Relaxed structures: P31c Ge3N4(10-10) on I-42d AgGaS2(101)

2 cells of Ge3N4(10-10) on 3 of AgGaS2(101), with [1-213] along [1-3-1]; the film is strained by +4.8% and −0.6% in the plane and −1.5% along its normal. The learned potential PET-MAD placed the film on the substrate, for up to three pairs of terminations. DFT then relaxed up to 6 Å on each side of the interface, with the rest of the substrate held and the rest of the film rigid, and the same atoms of each slab alone.

The interface (30 Ag, 30 Ga, 72 Ge, 96 N and 60 S atoms), relaxed in r2SCAN+rVV10:
288
Lattice="8.6019 5.9002 0 -8.6019 5.9002 0 0 0 60.48" pbc="T T F"
S -1.351 3.413 7.617
S 4.384 3.413 7.617
S 1.516 9.313 7.617
S 1.589 1.16 8.412
S -1.278 7.06 8.412
S 4.456 7.06 8.412
Ga -6.075 5.062 8.627
Ga -0.341 5.062 8.627
Ga 5.394 5.062 8.627
Ga -2.862 2.864 9.182
Ga 2.873 2.864 9.182
Ga 0.006 8.764 9.182
S -4.18 4.713 9.742
S 1.555 4.713 9.742
S -1.312 10.613 9.742
Ag 0.126 0.816 10.451
Ag -2.741 6.716 10.451
Ag 2.994 6.716 10.451
S -1.677 2.475 11.122
S -4.544 8.375 11.122
S 1.191 8.375 11.122
Ag -5.741 4.291 11.715
Ag -0.007 4.291 11.715
Ag 5.728 4.291 11.715
S -7.168 6.229 12.569
S -1.434 6.229 12.569
S 4.301 6.229 12.569
Ga -2.867 2.046 13.006
Ga 2.867 2.046 13.006
Ga 0 7.947 13.006
S -4.084 3.87 13.633
S 1.651 3.87 13.633
S -1.216 9.77 13.633
Ga -2.867 5.693 14.259
Ga 2.867 5.693 14.259
Ga 0 11.593 14.259
S -1.434 1.511 14.696
S -4.301 7.411 14.696
S 1.434 7.411 14.696
Ag 0 3.44 15.512
Ag -2.867 9.34 15.512
Ag 2.867 9.34 15.512
S -7.386 5.263 16.138
S -1.651 5.263 16.138
S 4.084 5.263 16.138
Ag -5.735 7.087 16.765
Ag 0 7.087 16.765
Ag 5.735 7.087 16.765
S -4.301 3.115 17.581
S 1.434 3.115 17.581
S -1.434 9.015 17.581
Ga -2.867 4.833 18.018
Ga 2.867 4.833 18.018
Ga 0 10.733 18.018
S -4.084 6.657 18.644
S 1.651 6.657 18.644
S 7.386 6.657 18.644
Ga 0 2.58 19.271
Ga -2.867 8.48 19.271
Ga 2.867 8.48 19.271
S -1.434 4.298 19.708
S 4.301 4.298 19.708
S 1.434 10.198 19.708
Ag -5.735 6.227 20.524
Ag 0 6.227 20.524
Ag 5.735 6.227 20.524
S 1.216 2.15 21.15
S -1.651 8.05 21.15
S 4.084 8.05 21.15
Ag -2.867 3.973 21.777
Ag 2.867 3.973 21.777
Ag 0 9.873 21.777
S -4.301 5.902 22.593
S 1.434 5.902 22.593
S 7.168 5.902 22.593
Ga 0 1.72 23.03
Ga -2.867 7.62 23.03
Ga 2.867 7.62 23.03
S -1.217 3.543 23.656
S 4.518 3.543 23.656
S 1.651 9.443 23.656
Ga -5.735 5.367 24.283
Ga 0 5.367 24.283
Ga 5.735 5.367 24.283
S 1.434 1.184 24.719
S -1.434 7.085 24.719
S 4.301 7.085 24.719
Ag -2.867 3.113 25.536
Ag 2.867 3.113 25.536
Ag 0 9.014 25.536
S -4.518 4.937 26.162
S 1.216 4.937 26.162
S 6.951 4.937 26.162
Ag 0.128 0.749 26.836
Ag 3.084 6.564 26.926
Ag -2.758 6.666 26.851
S -1.333 2.728 27.485
S 1.533 8.556 27.476
S -4.298 8.57 27.567
Ga -5.696 4.39 28.013
Ga 5.658 4.444 27.99
Ga 0.138 4.388 28.103
S -6.933 6.143 28.73
S -1.123 6.226 28.731
S 4.592 6.241 28.986
Ga 0.02 8.153 29.105
Ga -2.586 2.15 29.285
Ga 2.835 2.203 29.288
S -4.09 3.835 29.603
S -1.45 9.818 29.613
S 1.638 4.054 29.733
Ag -2.974 6.087 30.322
S -0.854 1.729 30.743
Ag 0.422 11.249 30.815
S 1.209 8.183 31.01
Ag 3.744 5.594 31.248
S -4.921 7.318 31.235
Ag -2.956 8.842 31.288
Ag -4.965 4.213 31.746
Ge -0.474 2.621 32.708
Ge -0.117 8.584 32.744
Ag 3.221 3.162 32.78
N 0.006 10.43 33.142
N -0.052 4.422 33.169
N 3.008 5.233 33.348
N -1.952 8.775 33.439
N -2.142 2.913 33.544
N -5.611 5.016 33.548
N 0.646 1.479 33.609
Ge 1.272 5.557 33.728
N 0.542 7.26 33.742
Ge -7.247 5.619 33.774
N -2.803 5.871 33.954
N 5.76 5.866 33.963
Ge -1.595 4.557 34.205
Ge -1.584 10.485 34.151
Ge -2.516 7.523 34.714
Ge -4.484 5.612 34.813
Ge 4.059 5.639 34.822
Ge 6.002 7.534 34.753
N -4.297 7.447 35.369
N 4.274 7.412 35.447
Ge 0.535 1.625 35.464
Ge 0.573 7.459 35.553
N 1.458 5.834 35.655
N -7.223 5.905 35.668
N -1.164 10.378 35.95
N -1.211 1.613 35.997
N 1.567 3.005 36.02
N -1.139 4.501 35.992
N -1.191 7.513 36.02
N 1.554 8.909 36.033
N 4.379 4.335 36.123
N -4.194 4.346 36.154
Ge 3.382 2.765 36.446
Ge 3.375 8.692 36.449
Ge 0.594 10.415 36.543
Ge 0.617 4.498 36.553
Ge -2.598 4.493 37.099
Ge 5.986 4.495 37.077
Ge -1.529 1.577 37.778
Ge -1.536 7.477 37.789
N -2.608 2.997 38.147
N -2.608 8.897 38.147
N -2.497 5.969 38.175
N 6.105 5.969 38.175
N 3.098 2.409 38.274
N 3.098 8.309 38.274
N 0.672 4.364 38.366
N 0.672 10.264 38.366
N 0.098 1.437 38.682
N 0.098 7.337 38.682
Ge 1.39 2.756 38.938
Ge 1.39 8.656 38.938
Ge -4.018 2.759 39.335
Ge -4.018 8.659 39.335
Ge -8.322 5.709 39.561
Ge 0.28 5.709 39.561
Ge -2.913 5.705 39.955
Ge 5.689 5.705 39.955
N -4.204 4.387 40.212
N 4.398 4.387 40.212
N -3.626 7.314 40.53
N 4.976 7.314 40.53
N -1.204 5.357 40.621
N 7.397 5.357 40.621
N 1.806 3.02 40.717
N -6.908 5.95 40.745
N 1.694 5.95 40.745
N 1.806 8.92 40.717
Ge -5.812 4.526 41.141
Ge 2.79 4.526 41.141
Ge 1.664 1.562 41.806
Ge 1.664 7.462 41.806
Ge -0.955 5.747 42.403
Ge 7.647 5.747 42.403
Ge -3.688 7.467 42.361
Ge 4.914 7.467 42.361
N -0.029 1.45 42.619
N -0.029 7.35 42.619
N -5.46 4.513 42.948
N 3.142 4.513 42.948
N -2.747 5.971 42.927
N 5.855 5.971 42.927
N -5.46 7.459 42.947
N 3.142 7.459 42.947
N -2.746 3.022 42.97
N -2.746 8.922 42.97
N -0.029 4.401 43.278
N -0.029 10.301 43.278
Ge -0.953 2.796 43.494
Ge -3.689 4.516 43.536
Ge 4.912 4.516 43.536
Ge -0.953 8.696 43.494
Ge 1.666 4.51 44.089
Ge 1.666 10.41 44.089
Ge -5.812 7.474 44.755
Ge 2.79 7.474 44.755
N 1.692 2.997 45.149
N 1.693 8.897 45.149
N -6.798 5.969 45.177
N 1.804 5.969 45.177
N -1.203 2.409 45.276
N -1.203 8.309 45.276
N -3.628 4.364 45.368
N 4.973 4.364 45.368
N -4.203 7.337 45.684
N 4.399 7.337 45.684
Ge -2.911 2.756 45.94
Ge -2.911 8.656 45.94
Ge 0.283 2.759 46.337
Ge 0.283 8.659 46.337
Ge -4.021 5.709 46.563
Ge 4.581 5.709 46.563
Ge -7.213 5.705 46.957
Ge 1.389 5.705 46.957
N 0.097 4.387 47.214
N 0.097 10.287 47.214
N 0.675 1.413 47.532
N 0.675 7.314 47.532
N -5.505 5.357 47.623
N 3.096 5.357 47.623
N -2.495 3.02 47.719
N -2.607 5.95 47.747
N 5.995 5.95 47.747
N -2.495 8.92 47.719
Ge -1.534 4.528 48.106
Ge -1.534 10.428 48.106
Ge -2.635 7.449 48.803
Ge 5.967 7.449 48.803
Ge 0.586 1.532 49.346
Ge 0.586 7.432 49.346
Ge -5.219 5.728 49.458
Ge 3.383 5.728 49.458
N -4.218 7.298 49.769
N 4.384 7.298 49.769
N -1.167 1.524 49.908
N -1.189 4.543 49.886
N -7.056 5.939 49.885
N 1.546 5.939 49.885
N -1.167 7.424 49.908
N -1.19 10.443 49.886
N 1.405 2.891 50.235
N 1.405 8.791 50.235
N -4.312 4.449 50.449
N 4.29 4.449 50.449
Ge 0.566 4.495 50.351
Ge 0.566 10.395 50.351
Ge -2.588 4.579 51.118
Ge 6.014 4.579 51.118
Ge -4.509 8.552 51.163
Ge 4.093 8.552 51.163
Ge -1.609 1.671 51.688
Ge -1.609 7.571 51.688
N -2.798 2.958 51.949
N -2.798 8.858 51.949
Ge 1.44 2.575 52.146
Ge 1.44 8.476 52.146
N 0.64 4.323 52.264
N 0.64 10.223 52.264
N -2.045 5.855 52.353
N 6.556 5.855 52.353
N 3.069 2.156 52.538
N 3.069 8.056 52.538
N -0.002 1.552 52.699
N -0.002 7.452 52.699
Ge -0.299 5.67 52.87
Ge -0.299 11.57 52.87

The strained slab of P31c Ge3N4(10-10) alone (72 Ge and 96 N atoms), relaxed in r2SCAN+rVV10:
168
Lattice="8.6019 5.9002 0 -8.6019 5.9002 0 0 0 33.6" pbc="T T F"
Ge -0.289 2.714 6.883
Ge -0.289 8.614 6.883
N 0.018 4.486 7.069
N 0.017 10.386 7.069
N -5.507 5.099 7.198
N 3.095 5.098 7.198
N -2.03 2.916 7.408
N -2.03 8.817 7.408
N 0.648 1.359 7.467
N 0.648 7.259 7.467
Ge -7.142 5.518 7.589
Ge 1.46 5.518 7.589
N -2.791 5.919 7.802
N 5.811 5.919 7.802
Ge -1.596 4.635 8.052
Ge -1.596 10.535 8.053
Ge -4.502 5.599 8.586
Ge 4.1 5.598 8.586
Ge -2.585 7.542 8.63
Ge 6.017 7.542 8.63
N -4.3 7.392 9.308
N 4.302 7.391 9.307
Ge 0.575 1.549 9.372
Ge 0.575 7.45 9.373
N -7.186 5.843 9.503
N 1.416 5.844 9.503
N -1.153 4.493 9.832
N -1.153 10.393 9.832
N -1.179 1.61 9.859
N 1.56 2.984 9.866
N -1.179 7.511 9.859
N 1.562 8.885 9.866
N -4.19 4.33 9.957
N 4.412 4.329 9.957
Ge 3.395 2.772 10.288
Ge 3.396 8.672 10.288
Ge 0.6 4.484 10.398
Ge 0.6 10.384 10.398
Ge -2.62 4.496 10.937
Ge 5.982 4.496 10.937
Ge -1.52 1.577 11.636
Ge -1.52 7.477 11.636
N -2.595 2.996 11.996
N -2.484 5.968 12.024
N 6.117 5.968 12.024
N -2.595 8.896 11.996
N 3.111 2.408 12.123
N 3.111 8.309 12.123
N 0.685 4.363 12.215
N 0.685 10.263 12.215
N 0.111 1.436 12.531
N 0.111 7.336 12.531
Ge 1.403 2.755 12.787
Ge 1.403 8.655 12.787
Ge -4.005 2.758 13.184
Ge -4.005 8.658 13.184
Ge -8.309 5.708 13.41
Ge 0.293 5.708 13.41
Ge -2.9 5.705 13.804
Ge 5.702 5.705 13.804
N -4.191 4.386 14.061
N 4.411 4.386 14.061
N -3.613 7.313 14.379
N 4.989 7.313 14.379
N -1.192 5.356 14.47
N 7.41 5.356 14.47
N 1.819 3.019 14.566
N -6.895 5.949 14.594
N 1.707 5.949 14.594
N 1.819 8.919 14.566
Ge -5.799 4.525 14.99
Ge 2.803 4.525 14.99
Ge 1.677 1.561 15.656
Ge 1.677 7.461 15.656
Ge -3.675 7.466 16.21
Ge 4.927 7.466 16.21
Ge -0.942 5.746 16.253
Ge 7.66 5.746 16.253
N -0.016 1.449 16.468
N -0.016 7.349 16.468
N -2.733 3.022 16.819
N -5.447 4.512 16.797
N 3.155 4.512 16.797
N -2.734 5.97 16.777
N 5.868 5.97 16.777
N -5.447 7.458 16.797
N 3.155 7.458 16.797
N -2.733 8.922 16.819
N -0.016 4.4 17.127
N -0.016 10.3 17.127
Ge -0.94 2.795 17.343
Ge -0.94 8.695 17.343
Ge -3.677 4.515 17.385
Ge 4.925 4.515 17.385
Ge 1.679 4.509 17.938
Ge 1.679 10.409 17.938
Ge -5.8 7.473 18.604
Ge 2.802 7.473 18.604
N 1.705 2.996 18.998
N -6.785 5.968 19.026
N 1.817 5.968 19.026
N 1.705 8.896 18.998
N -1.19 2.408 19.125
N -1.19 8.309 19.125
N -3.616 4.363 19.217
N 4.986 4.363 19.217
N -4.19 7.336 19.533
N 4.412 7.336 19.533
Ge -2.898 2.755 19.789
Ge -2.898 8.655 19.789
Ge 0.296 2.758 20.186
Ge 0.296 8.658 20.186
Ge -4.008 5.708 20.412
Ge 4.594 5.708 20.412
Ge -7.201 5.705 20.806
Ge 1.401 5.705 20.806
N 0.11 4.386 21.063
N 0.11 10.286 21.063
N 0.688 1.413 21.381
N 0.688 7.313 21.381
N -5.493 5.356 21.472
N 3.109 5.356 21.472
N -2.482 3.019 21.568
N -2.594 5.949 21.596
N 6.008 5.949 21.596
N -2.482 8.919 21.568
Ge -1.522 4.527 21.956
Ge -1.521 10.428 21.956
Ge -2.622 7.448 22.653
Ge 5.98 7.448 22.653
Ge 0.599 1.531 23.195
Ge 0.599 7.431 23.195
Ge -5.206 5.728 23.307
Ge 3.396 5.728 23.307
N -4.205 7.297 23.619
N 4.397 7.297 23.619
N -1.177 4.542 23.735
N -7.043 5.938 23.734
N 1.559 5.938 23.734
N -1.177 10.442 23.735
N -1.155 1.523 23.757
N -1.155 7.423 23.757
N 1.418 2.89 24.084
N 1.418 8.79 24.084
Ge 0.579 4.494 24.201
Ge 0.579 10.395 24.201
N -4.3 4.449 24.299
N 4.302 4.449 24.299
Ge -2.575 4.578 24.967
Ge 6.027 4.578 24.967
Ge -4.496 8.551 25.012
Ge 4.106 8.551 25.012
Ge -1.596 1.67 25.537
Ge -1.596 7.57 25.537
N -2.785 2.957 25.798
N -2.785 8.857 25.798
Ge 1.453 2.575 25.995
Ge 1.453 8.475 25.995
N 0.653 4.322 26.113
N 0.653 10.222 26.113
N -2.033 5.854 26.203
N 6.569 5.854 26.203
N 3.082 2.155 26.387
N 3.082 8.055 26.387
N 0.011 1.551 26.548
N 0.011 7.451 26.548
Ge -0.286 5.669 26.719
Ge -0.286 11.569 26.719

The interface (30 Ag, 30 Ga, 72 Ge, 96 N and 60 S atoms), relaxed in r2SCAN+rVV10:
288
Lattice="8.6019 5.9002 0 -8.6019 5.9002 0 0 0 60.48" pbc="T T F"
S -4.865 5.686 7.601
S 0.87 5.686 7.601
S 6.604 5.686 7.601
Ag -3.048 4.28 8.061
Ag 2.686 4.28 8.061
Ag -0.181 10.181 8.061
Ag -0.281 1.109 8.845
Ag -3.148 7.009 8.845
Ag 2.586 7.009 8.845
S -1.318 3.369 9.375
S 4.417 3.369 9.375
S 1.549 9.27 9.375
Ga -5.654 5.209 9.639
Ga 0.08 5.209 9.639
Ga 5.815 5.209 9.639
S -6.923 6.991 10.366
S -1.188 6.991 10.366
S 4.547 6.991 10.366
Ga -2.871 2.936 11.019
Ga 2.863 2.936 11.019
Ga -0.004 8.836 11.019
S -4.309 4.65 11.435
S 1.426 4.65 11.435
S -1.441 10.55 11.435
Ag 0.019 0.664 12.24
Ag -2.848 6.564 12.24
Ag 2.886 6.564 12.24
S -1.651 2.476 12.883
S -4.518 8.376 12.883
S 1.216 8.376 12.883
Ag -5.735 4.3 13.509
Ag 0 4.3 13.509
Ag 5.735 4.3 13.509
S -7.168 6.229 14.325
S -1.434 6.229 14.325
S 4.301 6.229 14.325
Ga -2.867 2.046 14.762
Ga 2.867 2.046 14.762
Ga 0 7.947 14.762
S -4.084 3.87 15.389
S 1.651 3.87 15.389
S -1.216 9.77 15.389
Ga -2.867 5.693 16.015
Ga 2.867 5.693 16.015
Ga 0 11.593 16.015
S -1.434 1.511 16.452
S -4.301 7.411 16.452
S 1.434 7.411 16.452
Ag 0 3.44 17.268
Ag -2.867 9.34 17.268
Ag 2.867 9.34 17.268
S -7.386 5.263 17.894
S -1.651 5.263 17.894
S 4.084 5.263 17.894
Ag -5.735 7.087 18.521
Ag 0 7.087 18.521
Ag 5.735 7.087 18.521
S -4.301 3.115 19.337
S 1.434 3.115 19.337
S -1.434 9.015 19.337
Ga -2.867 4.833 19.774
Ga 2.867 4.833 19.774
Ga 0 10.733 19.774
S -4.084 6.657 20.4
S 1.651 6.657 20.4
S 7.386 6.657 20.4
Ga 0 2.58 21.027
Ga -2.867 8.48 21.027
Ga 2.867 8.48 21.027
S -1.434 4.298 21.463
S 4.301 4.298 21.463
S 1.434 10.198 21.463
Ag -5.735 6.227 22.28
Ag 0 6.227 22.28
Ag 5.735 6.227 22.28
S 1.216 2.15 22.906
S -1.651 8.05 22.906
S 4.084 8.05 22.906
Ag -2.867 3.973 23.533
Ag 2.867 3.973 23.533
Ag 0 9.873 23.533
S -4.301 5.902 24.349
S 1.434 5.902 24.349
S 7.168 5.902 24.349
Ga 0 1.72 24.786
Ga -2.867 7.62 24.786
Ga 2.867 7.62 24.786
S -1.217 3.543 25.412
S 4.518 3.543 25.412
S 1.651 9.443 25.412
Ga -5.735 5.367 26.039
Ga 0 5.367 26.039
Ga 5.735 5.367 26.039
S -1.317 7.169 26.435
S 1.403 1.193 26.507
S 4.204 6.974 26.564
Ag -3.102 3.153 26.953
Ag 2.893 3.137 27.348
Ag 0.302 9.006 27.648
S 7.095 5.011 27.822
S -4.427 5.069 27.779
S 1.159 4.904 27.958
Ag -0.319 1.18 28.629
Ag -2.019 6.781 28.774
Ag 3.046 6.492 28.859
S -3.852 8.542 29.079
Ga -5.721 4.736 29.642
S 1.844 8.62 29.685
Ga 6.061 4.412 29.773
Ga 0.161 4.656 30.048
Ga 2.809 2.414 30.085
S -7.023 6.495 30.315
S -1.256 2.857 30.365
S -3.796 5.191 30.683
S 4.832 6.112 30.676
S -0.858 6.449 30.927
S 2.025 4.154 31.193
S -0.906 10.214 31.251
Ga 0.273 8.358 31.448
Ga -0.658 2.312 32.433
Ge -4.241 5.104 32.742
Ge 4.379 5.195 32.66
N 4.016 3.352 33.153
N -4.696 3.391 33.331
N 0.919 8.342 33.286
Ge 2.654 2.207 33.492
N 0.84 2.363 33.534
N -2.551 4.844 33.583
N 5.99 4.909 33.635
N -5.211 6.399 33.607
N 3.372 6.361 33.61
Ge 2.639 8.075 33.706
N -1.923 1.885 33.8
N -1.861 7.794 34.002
Ge -3.09 3.198 34.224
Ge -3.053 9.131 34.203
Ge -2.112 6.136 34.77
Ge 6.572 6.207 34.751
Ge -0.151 8.01 34.754
Ge 0.455 2.015 35.315
Ge -5.256 6.17 35.433
Ge 3.426 6.181 35.438
N -0.371 6.25 35.466
N -0.329 0.359 35.573
N 2.409 1.925 35.623
N 2.53 7.801 35.622
N -3.455 3.248 36.017
N -6.219 4.754 36.027
N 2.402 4.788 36.025
N -3.525 6.178 36.015
N 5.174 6.211 36.005
N -3.541 9.142 35.997
N -0.457 9.297 36.102
N -0.321 3.383 36.268
Ge 0.588 5.037 36.467
Ge 3.363 9.145 36.544
Ge 0.566 10.809 36.486
Ge 3.327 3.284 36.555
Ge -1.999 3.247 37.116
Ge -2.06 9.15 37.094
Ge -3.139 6.174 37.784
Ge 5.476 6.182 37.783
N -2.158 1.782 38.187
N -2.047 4.754 38.158
N 6.555 4.754 38.158
N -2.158 7.682 38.187
N -7.754 5.341 38.286
N 0.848 5.341 38.286
N 3.274 3.387 38.377
N 3.274 9.287 38.377
N -4.753 6.314 38.694
N 3.849 6.314 38.694
Ge -6.045 4.995 38.949
Ge 2.557 4.995 38.949
Ge -0.637 4.992 39.347
Ge -0.637 10.892 39.347
Ge -4.936 7.942 39.573
Ge 3.666 7.942 39.573
Ge -1.743 2.045 39.967
Ge -1.743 7.945 39.967
N -0.452 3.364 40.224
N -0.451 9.264 40.224
N -1.03 6.337 40.542
N 7.572 6.337 40.542
N -3.451 2.393 40.633
N -3.451 8.294 40.633
N -6.462 4.731 40.728
N 2.14 4.731 40.728
N 2.253 1.801 40.757
N 2.253 7.701 40.757
Ge 1.157 3.225 41.153
Ge 1.157 9.125 41.153
Ge -6.319 6.189 41.818
Ge 2.282 6.189 41.818
Ge -0.968 6.184 42.373
Ge 7.634 6.184 42.373
Ge -3.701 7.904 42.415
Ge 4.901 7.904 42.415
N -4.626 6.301 42.631
N 3.976 6.301 42.631
N -1.908 1.78 42.939
N -1.908 7.68 42.939
N 0.805 3.238 42.96
N -1.91 4.728 42.982
N 6.692 4.728 42.982
N -7.797 6.192 42.959
N 0.804 6.192 42.959
N 0.805 9.138 42.96
N -4.626 3.35 43.29
N 3.976 3.35 43.29
Ge -0.966 3.235 43.548
Ge -3.703 4.955 43.506
Ge 4.899 4.955 43.506
Ge -0.966 9.135 43.548
Ge 2.28 3.241 44.101
Ge 2.28 9.141 44.101
Ge -7.445 6.177 44.766
Ge 1.157 6.177 44.766
N 2.143 1.782 45.189
N -6.348 4.754 45.16
N 2.254 4.754 45.16
N 2.143 7.682 45.189
N -3.453 5.341 45.288
N 5.149 5.341 45.288
N -1.027 3.387 45.38
N -1.027 9.287 45.38
N -0.452 0.414 45.696
N -0.452 6.314 45.696
Ge -1.744 4.995 45.951
Ge 6.858 4.995 45.951
Ge -4.938 4.992 46.349
Ge 3.664 4.992 46.349
Ge -0.635 2.042 46.575
Ge -0.635 7.942 46.575
Ge 2.558 2.045 46.969
Ge 2.558 7.945 46.969
N -4.753 3.364 47.225
N 3.849 3.364 47.225
N -5.331 6.337 47.544
N 3.271 6.337 47.544
N 0.85 2.393 47.635
N 0.85 8.294 47.635
N -2.161 4.731 47.73
N 6.441 4.731 47.73
N -2.049 1.801 47.759
N -2.048 7.701 47.759
Ge -3.121 3.222 48.118
Ge -3.121 9.123 48.118
Ge -2.021 6.202 48.815
Ge 6.581 6.202 48.815
Ge -5.241 6.219 49.358
Ge 3.361 6.219 49.358
Ge 0.564 2.022 49.47
Ge 0.564 7.923 49.47
N -0.437 0.453 49.781
N -0.437 6.353 49.781
N 2.4 1.812 49.897
N -3.466 3.208 49.897
N -3.488 6.227 49.92
N 5.114 6.227 49.92
N 2.4 7.712 49.897
N -3.466 9.108 49.897
N -6.061 4.86 50.246
N 2.541 4.86 50.246
Ge 3.381 3.256 50.363
Ge 3.381 9.156 50.363
N -0.343 3.301 50.461
N -0.343 9.201 50.461
Ge -2.067 3.172 51.13
Ge -2.067 9.072 51.13
Ge -0.147 5.099 51.175
Ge -0.147 10.999 51.175
Ge -3.047 6.08 51.7
Ge 5.555 6.08 51.7
N -1.858 4.793 51.961
N 6.744 4.793 51.961
Ge -6.096 5.175 52.158
Ge 2.506 5.175 52.158
N 3.306 3.428 52.276
N 3.306 9.328 52.276
N -2.61 1.896 52.365
N -2.61 7.796 52.365
N -7.725 5.595 52.549
N 0.877 5.595 52.549
N -4.653 6.199 52.711
N 3.949 6.199 52.711
Ge -4.356 7.981 52.882
Ge 4.246 7.981 52.882
